Relaxed surfaces of CrNiP2S6 (P21)

Miller indices refer to the conventional cell with roughly a = 6.0 Å, b = 12.8 Å, c = 5.9 Å, beta = 120.6°. A slab's termination, or an adsorbate's site, needn't be the most stable one. Unless it was free, the lattice is the bulk crystal's, which may come from another functional.

A (010) slab (2 Cr, 2 Ni, 4 P and 12 S atoms, net moment 4 μB), relaxed in r2SCAN+rVV10 with the first 8 atoms held:
20
Lattice="5.867 0 0 -2.9689 5.0976 0 0 0 23.7736" pbc="T T F"
P 0.965 3.388 9.804
S 1.952 1.648 10.221
S -1.028 3.397 10.254
S 1.953 5.09 10.284
S -0.017 1.658 13.489
S 2.927 3.407 13.513
S 0.007 5.05 13.558
P 1.951 1.674 13.97
S 2.919 3.434 7.141
S 2.898 0.036 7.197
S -0.024 1.687 7.161
P 0.952 3.418 7.622
Cr 3.928 1.712 8.711
Ni -2.014 5.085 8.71
Ni 4.917 0.009 15.064
Cr -1.029 3.379 15.066
P 1.932 1.71 16.151
S 0.946 0.01 16.639
S 3.922 1.701 16.608
S 0.948 3.445 16.58
